Relaxed structures: Ga(010) on LiNbO3(11−20) (lithium niobate structure)

The metal film is strained to fit the substrate, and the learned potential PET-MAD placed it. DFT then relaxed the substrate's upper half and the film's two nearest planes, with the rest of the film rigid.

The strained film alone (72 Ga atoms), relaxed in r2SCAN+rVV10:
72
Lattice="-6.9799 5.4546 0 -8.5252 -10.9092 0 0 0 31.3978" pbc="T T F"
Ga -4.777 -4.637 16.104
Ga -10.82 -5.618 16.24
Ga -10.872 -1.892 16.235
Ga -7.188 -8.195 16.313
Ga -7.316 -4.456 16.69
Ga -1.622 -1.059 16.808
Ga -5.086 1.704 16.819
Ga -13.319 -5.208 17.065
Ga -9.711 -7.814 17.3
Ga -4.191 -0.811 17.581
Ga -7.682 1.952 17.631
Ga -8.592 -1.68 18.025
Ga -8.669 -10.066 18.133
Ga -5.877 -6.478 18.134
Ga -9.567 -3.972 18.051
Ga -12.146 -7.34 18.158
Ga -3.133 -3.034 18.247
Ga -5.894 -2.874 18.228
Ga -6.577 -0.237 18.268
Ga -10.513 -0.02 18.336
Ga -12.038 -3.446 18.404
Ga -2.732 1.143 18.423
Ga -6.2 3.881 18.404
Ga -8.308 -6.116 18.565
Ga -8.306 -9.655 20.669
Ga -9.113 -7.091 20.669
Ga -11.796 -6.927 20.669
Ga -5.464 -6.018 20.669
Ga -12.603 -4.364 20.669
Ga -6.271 -3.455 20.669
Ga -8.954 -3.291 20.669
Ga -2.622 -2.382 20.669
Ga -9.761 -0.727 20.669
Ga -3.429 0.182 20.669
Ga -6.112 0.345 20.669
Ga -6.919 2.909 20.669
Ga -10.534 -8.909 22.094
Ga -6.885 -7.837 22.094
Ga -14.024 -6.182 22.094
Ga -7.692 -5.273 22.094
Ga -10.375 -5.109 22.094
Ga -4.043 -4.2 22.094
Ga -11.182 -2.546 22.094
Ga -4.85 -1.637 22.094
Ga -7.533 -1.473 22.094
Ga -1.201 -0.564 22.094
Ga -8.34 1.091 22.094
Ga -4.691 2.164 22.094
Ga -7.368 -8.455 24.451
Ga -10.051 -8.291 24.451
Ga -10.858 -5.728 24.451
Ga -13.541 -5.564 24.451
Ga -4.526 -4.818 24.451
Ga -7.209 -4.655 24.451
Ga -8.016 -2.091 24.451
Ga -10.699 -1.927 24.451
Ga -1.684 -1.182 24.451
Ga -4.367 -1.018 24.451
Ga -5.174 1.545 24.451
Ga -7.857 1.709 24.451
Ga -8.789 -10.273 25.876
Ga -12.279 -7.546 25.876
Ga -5.947 -6.637 25.876
Ga -8.63 -6.473 25.876
Ga -9.437 -3.909 25.876
Ga -12.12 -3.746 25.876
Ga -3.105 -3 25.876
Ga -5.788 -2.836 25.876
Ga -6.595 -0.273 25.876
Ga -9.278 -0.109 25.876
Ga -2.946 0.8 25.876
Ga -6.436 3.527 25.876

The substrate's slab alone (24 Li, 24 Nb and 72 O atoms), relaxed in r2SCAN+rVV10:
120
Lattice="-6.9799 5.4546 0 -8.5252 -10.9092 0 0 0 31.3978" pbc="T T F"
O -12.643 -4.038 5.5
O -5.148 -4.038 5.5
O -4.633 1.416 5.5
O -9.646 -5.815 5.59
O -9.131 -0.36 5.59
O -1.636 -0.36 5.59
O -7.847 -7.827 5.725
O -7.332 -2.372 5.725
O -6.816 3.083 5.725
Li -8.387 -10.443 6.167
Li -11.512 -5.349 6.216
Li -7.872 -4.988 6.167
Li -10.997 0.106 6.216
Li -3.502 0.106 6.216
Li -7.357 0.466 6.167
Nb -13.027 -2.584 6.416
Nb -5.532 -2.584 6.416
Nb -5.017 2.871 6.416
O -11.599 -7.449 6.51
Nb -9.613 -7.36 6.498
O -11.084 -1.994 6.51
O -3.589 -1.994 6.51
Nb -9.098 -1.906 6.498
Nb -1.603 -1.905 6.498
O -13.835 -5.956 7.259
O -6.34 -5.956 7.259
O -5.825 -0.501 7.259
O -9.406 -9.328 7.388
O -8.891 -3.874 7.388
O -8.376 1.581 7.388
O -9.112 -6.659 8.132
O -13.429 -3.222 8.112
O -5.934 -3.222 8.112
O -8.597 -1.205 8.132
O -1.102 -1.205 8.132
O -5.418 2.232 8.112
O -11.375 -4.878 8.302
O -3.88 -4.878 8.302
O -3.365 0.577 8.302
Nb -13.389 -5.2 8.887
Nb -5.894 -5.2 8.887
Nb -9.587 -4.783 8.903
Nb -5.379 0.254 8.887
Nb -9.072 0.672 8.903
Nb -1.577 0.672 8.903
Li -8.176 -8.136 9.07
Li -7.661 -2.682 9.07
Li -7.146 2.773 9.07
Li -11.607 -2.791 9.195
Li -4.112 -2.791 9.195
Li -3.597 2.664 9.195
O -8.117 -10.308 9.646
O -7.602 -4.854 9.646
O -7.087 0.601 9.646
O -10.257 -8.636 9.889
O -9.742 -3.182 9.889
O -9.227 2.273 9.889
O -12.843 -6.616 9.973
O -5.348 -6.616 9.973
O -4.833 -1.161 9.973
O -10.038 -5.906 10.607
O -12.609 -3.909 10.588
O -5.114 -3.909 10.588
O -9.523 -0.451 10.607
O -2.028 -0.451 10.607
O -4.599 1.545 10.588
O -7.833 -7.563 10.934
O -7.318 -2.108 10.934
O -6.803 3.346 10.934
Li -11.876 -5.53 11.333
Li -4.381 -5.53 11.333
Li -3.866 -0.075 11.333
Li -15.377 -5.397 11.469
Li -7.882 -5.397 11.469
Li -7.367 0.057 11.469
Nb -9.835 -7.497 11.612
Nb -9.32 -2.042 11.612
Nb -1.825 -2.042 11.612
Nb -13.105 -2.478 11.676
Nb -5.61 -2.478 11.676
Nb -5.095 2.976 11.676
O -11.624 -7.608 12.232
O -11.109 -2.153 12.232
O -3.614 -2.153 12.232
O -9.365 -9.375 12.389
O -13.657 -5.942 12.44
O -6.162 -5.942 12.44
O -8.85 -3.921 12.389
O -5.647 -0.487 12.44
O -8.335 1.534 12.389
O -9.166 -6.573 13.12
O -8.651 -1.119 13.12
O -1.156 -1.119 13.12
O -13.575 -3.217 13.311
O -6.08 -3.217 13.311
O -5.565 2.238 13.311
O -11.323 -4.686 14.044
O -3.828 -4.686 14.044
Nb -9.344 -4.609 14.03
Nb -8.829 0.846 14.03
O -3.312 0.769 14.044
Nb -1.334 0.846 14.03
Nb -13.272 -5.292 14.136
Nb -5.777 -5.292 14.136
Nb -5.262 0.163 14.136
Li -11.731 -8.049 14.345
Li -11.216 -2.595 14.345
Li -3.721 -2.595 14.345
Li -8.125 -7.625 14.378
Li -7.609 -2.171 14.378
Li -7.094 3.284 14.378
O -15.093 -5.157 14.804
O -7.598 -5.157 14.804
O -7.083 0.298 14.804
O -9.849 -8.517 14.941
O -9.334 -3.063 14.941
O -8.819 2.392 14.941
O -12.852 -6.733 15.057
O -5.357 -6.733 15.057
O -4.842 -1.279 15.057

The strained film alone (72 Ga atoms), relaxed in r2SCAN+rVV10:
72
Lattice="-6.9799 5.4546 0 -8.5252 -10.9092 0 0 0 31.3978" pbc="T T F"
Ga -7.143 -8.506 17.149
Ga -10.633 -5.779 17.149
Ga -4.301 -4.87 17.149
Ga -7.791 -2.142 17.149
Ga -1.46 -1.233 17.149
Ga -4.95 1.494 17.149
Ga -9.743 -8.237 17.15
Ga -13.233 -5.51 17.15
Ga -6.902 -4.601 17.15
Ga -10.392 -1.874 17.15
Ga -4.06 -0.964 17.15
Ga -7.55 1.763 17.15
Ga -8.551 -10.312 18.597
Ga -12.041 -7.585 18.597
Ga -5.709 -6.675 18.597
Ga -8.331 -6.435 18.597
Ga -9.199 -3.948 18.597
Ga -11.821 -3.708 18.597
Ga -2.867 -3.039 18.597
Ga -5.489 -2.799 18.597
Ga -6.357 -0.312 18.597
Ga -8.979 -0.071 18.597
Ga -2.648 0.838 18.597
Ga -6.137 3.565 18.597
Ga -8.035 -9.654 21.003
Ga -8.842 -7.09 21.003
Ga -11.525 -6.926 21.003
Ga -5.193 -6.017 21.003
Ga -12.332 -4.363 21.003
Ga -6 -3.454 21.003
Ga -8.683 -3.29 21.003
Ga -2.351 -2.381 21.003
Ga -9.49 -0.727 21.003
Ga -3.158 0.183 21.003
Ga -5.841 0.346 21.003
Ga -6.648 2.91 21.003
Ga -10.263 -8.908 22.428
Ga -6.614 -7.836 22.428
Ga -13.753 -6.181 22.428
Ga -7.421 -5.272 22.428
Ga -10.104 -5.108 22.428
Ga -3.772 -4.199 22.428
Ga -10.911 -2.545 22.428
Ga -4.579 -1.636 22.428
Ga -7.262 -1.472 22.428
Ga -0.93 -0.563 22.428
Ga -8.069 1.092 22.428
Ga -4.42 2.164 22.428
Ga -7.097 -8.454 24.785
Ga -9.78 -8.29 24.785
Ga -10.587 -5.727 24.785
Ga -13.27 -5.563 24.785
Ga -4.255 -4.818 24.785
Ga -6.938 -4.654 24.785
Ga -7.745 -2.09 24.785
Ga -10.428 -1.926 24.785
Ga -1.413 -1.181 24.785
Ga -4.096 -1.017 24.785
Ga -4.903 1.546 24.785
Ga -7.586 1.71 24.785
Ga -8.518 -10.272 26.21
Ga -12.008 -7.545 26.21
Ga -5.676 -6.636 26.21
Ga -8.359 -6.472 26.21
Ga -9.166 -3.908 26.21
Ga -11.849 -3.745 26.21
Ga -2.834 -2.999 26.21
Ga -5.517 -2.836 26.21
Ga -6.324 -0.272 26.21
Ga -9.007 -0.108 26.21
Ga -2.675 0.801 26.21
Ga -6.165 3.528 26.21
